Relaxed structures: I4/mmm ZrH2(101) on P-4m2 Si3Ge(110) [diamond structure (100)]

6 cells of ZrH2(101) on 2 of Si3Ge(110), with [10-1] along [1-10]; the film is strained by +4.5% and −3.4% in the plane and −0.5% along its normal. The learned potential PET-MAD placed the film on the substrate, for up to three pairs of terminations. DFT then relaxed up to 6 Å on each side of the interface, with the rest of the substrate held and the rest of the film rigid, and the same atoms of each slab alone.

The interface (18 Ge, 56 H, 54 Si and 24 Zr atoms), relaxed in r2SCAN+rVV10:
152
Lattice="5.4703 0 0 0 10.9919 0 0 0 50.4" pbc="T T F"
H 3.181 0.549 7.221
H 4.9 2.248 7.216
H 3.181 6.045 7.221
H 4.9 7.744 7.216
Si 4.038 1.404 8.088
Si 4.038 6.9 8.088
H 0.775 4.768 8.468
H 0.775 10.264 8.468
H 1.963 3.562 8.602
H 1.963 9.058 8.602
Ge 5.4 0.074 9.45
Si 2.776 2.713 9.508
Ge 5.4 5.57 9.45
Si 2.776 8.209 9.508
Si 1.348 1.402 10.822
Si 4.125 4.102 10.822
Si 1.348 6.898 10.822
Si 4.125 9.598 10.822
Si 0.007 2.755 12.202
Ge 2.729 5.493 12.186
Si 0.007 8.251 12.202
Ge 2.729 10.989 12.186
Si 4.098 1.408 13.557
Si 1.374 4.09 13.567
Si 4.098 6.904 13.557
Si 1.374 9.586 13.567
Ge 0 0 14.93
Si 2.735 2.748 14.93
Ge 0 5.496 14.93
Si 2.735 8.244 14.93
Si 1.368 1.401 16.298
Si 4.103 4.095 16.298
Si 1.368 6.897 16.298
Si 4.103 9.591 16.298
Ge 2.735 0 17.666
Si 0 2.748 17.666
Ge 2.735 5.496 17.666
Si 0 8.244 17.666
Si 4.103 1.401 19.033
Si 1.368 4.095 19.033
Si 4.103 6.897 19.033
Si 1.368 9.591 19.033
Ge 0 0 20.401
Si 2.735 2.748 20.401
Ge 0 5.496 20.401
Si 2.735 8.244 20.401
Si 1.368 1.401 21.768
Si 4.103 4.095 21.768
Si 1.368 6.897 21.768
Si 4.103 9.591 21.768
Ge 2.735 0 23.136
Si 0 2.748 23.136
Ge 2.735 5.496 23.136
Si 0 8.244 23.136
Si 4.103 1.401 24.503
Si 1.368 4.095 24.503
Si 4.103 6.897 24.503
Si 1.368 9.591 24.503
Ge 0 0 25.871
Si 2.735 2.748 25.871
Ge 0 5.496 25.871
Si 2.735 8.244 25.871
Si 4.027 4.169 27.176
Si 1.396 6.885 27.232
Si 1.39 1.373 27.255
Si 4.154 9.531 27.31
Si 5.405 2.824 28.409
Ge 2.732 5.532 28.665
Si 0.12 8.172 28.701
Ge 2.758 10.924 28.693
Si 4.079 1.571 29.838
Si 1.216 4.107 29.877
Si 4.213 6.813 30.082
Si 1.535 9.458 30.207
Si 2.299 2.402 31.048
Si 3.365 8.508 31.443
Ge 5.4 5.284 31.52
Ge 0.142 1.365 31.648
Si 5.311 9.857 31.808
Si 3.06 4.394 32.028
H 1.146 7.737 33.359
H 4.002 2.207 33.506
H 1.186 4.028 33.51
H 1.33 0.422 33.554
H 3.864 5.996 33.587
H 3.905 9.708 33.688
Zr 1.934 5.907 33.9
Zr 4.693 7.82 33.931
Zr 2.108 2.271 33.952
Zr 1.995 9.559 33.972
Zr 4.842 0.429 34.104
Zr 4.761 4.11 34.101
H 0.061 5.985 34.742
H 2.79 7.731 34.722
H 2.887 0.419 34.764
H 0.17 2.285 34.779
H 2.827 4.109 34.8
H 0.122 9.567 34.803
H 4.665 7.769 36.043
H 1.949 2.27 36.096
H 1.928 5.937 36.057
H 1.95 9.589 36.064
H 4.684 0.434 36.173
H 4.668 4.1 36.154
Zr 2.758 0.444 36.81
Zr 0.042 2.262 36.825
Zr 2.741 4.107 36.798
Zr 0.03 5.944 36.8
Zr 2.765 7.762 36.786
Zr 0.037 9.575 36.814
H 0.809 0.422 37.499
H 3.539 2.274 37.496
H 0.796 4.111 37.493
H 3.535 5.938 37.485
H 0.811 7.758 37.485
H 3.541 9.593 37.486
H 2.526 0.44 38.871
H 5.261 2.272 38.871
H 2.526 4.104 38.871
H 5.261 5.936 38.871
H 2.526 7.768 38.871
H 5.261 9.6 38.871
Zr 0.586 0.439 39.541
Zr 3.321 2.271 39.541
Zr 0.586 4.103 39.541
Zr 3.321 5.935 39.541
Zr 0.586 7.767 39.541
Zr 3.321 9.599 39.541
H 4.107 0.439 40.29
H 1.372 2.271 40.29
H 4.107 4.103 40.29
H 1.372 5.935 40.29
H 4.107 7.767 40.29
H 1.372 9.599 40.29
H 0.362 0.44 41.675
H 3.097 2.272 41.675
H 0.362 4.104 41.675
H 3.097 5.936 41.675
H 0.362 7.768 41.675
H 3.097 9.6 41.675
Zr 3.874 0.437 42.31
Zr 1.139 2.269 42.31
Zr 3.874 4.101 42.31
Zr 1.139 5.933 42.31
Zr 3.874 7.765 42.31
Zr 1.139 9.597 42.31
H 1.994 0.442 43.182
H 4.73 2.274 43.182
H 1.994 4.106 43.182
H 4.73 5.938 43.182
H 1.994 7.77 43.182
H 4.73 9.602 43.182

The strained slab of I4/mmm ZrH2(101) alone (48 H and 24 Zr atoms), relaxed in r2SCAN+rVV10:
72
Lattice="5.4703 0 0 0 10.9919 0 0 0 23.04" pbc="T T F"
H 1.502 0.445 6.547
H 4.237 2.277 6.547
H 1.502 4.109 6.547
H 4.237 5.941 6.547
H 1.502 7.773 6.547
H 4.237 9.605 6.547
Zr 5.087 0.445 7.416
Zr 2.352 2.277 7.417
Zr 5.087 4.109 7.417
Zr 2.352 5.941 7.417
Zr 5.087 7.773 7.416
Zr 2.351 9.605 7.416
H 3.126 0.445 8.027
H 0.391 2.277 8.027
H 3.126 4.109 8.027
H 0.391 5.941 8.027
H 3.126 7.773 8.027
H 0.391 9.605 8.027
H 4.835 0.445 9.42
H 2.099 2.277 9.42
H 4.835 4.109 9.42
H 2.099 5.941 9.42
H 4.835 7.773 9.42
H 2.1 9.605 9.42
Zr 2.871 0.445 10.143
Zr 0.135 2.277 10.142
Zr 2.87 4.109 10.142
Zr 0.135 5.941 10.142
Zr 2.871 7.773 10.143
Zr 0.136 9.605 10.143
H 0.921 0.445 10.823
H 3.656 2.277 10.823
H 0.921 4.109 10.823
H 3.656 5.941 10.823
H 0.921 7.773 10.823
H 3.656 9.605 10.823
H 2.597 0.446 12.197
H 5.332 2.278 12.197
H 2.597 4.11 12.197
H 5.332 5.942 12.197
H 2.597 7.774 12.197
H 5.332 9.606 12.197
Zr 0.657 0.445 12.867
Zr 3.392 2.277 12.867
Zr 0.657 4.109 12.867
Zr 3.392 5.941 12.867
Zr 0.657 7.773 12.867
Zr 3.392 9.605 12.867
H 4.178 0.446 13.616
H 1.443 2.278 13.616
H 4.178 4.11 13.616
H 1.443 5.942 13.616
H 4.178 7.774 13.616
H 1.443 9.606 13.616
H 0.433 0.446 15.001
H 3.168 2.278 15.001
H 0.433 4.11 15.001
H 3.168 5.942 15.001
H 0.433 7.774 15.001
H 3.168 9.606 15.001
Zr 3.945 0.444 15.636
Zr 1.21 2.276 15.636
Zr 3.945 4.108 15.636
Zr 1.21 5.94 15.636
Zr 3.945 7.772 15.636
Zr 1.21 9.604 15.636
H 2.065 0.449 16.508
H 4.801 2.28 16.508
H 2.065 4.112 16.508
H 4.801 5.944 16.508
H 2.065 7.777 16.508
H 4.801 9.608 16.508
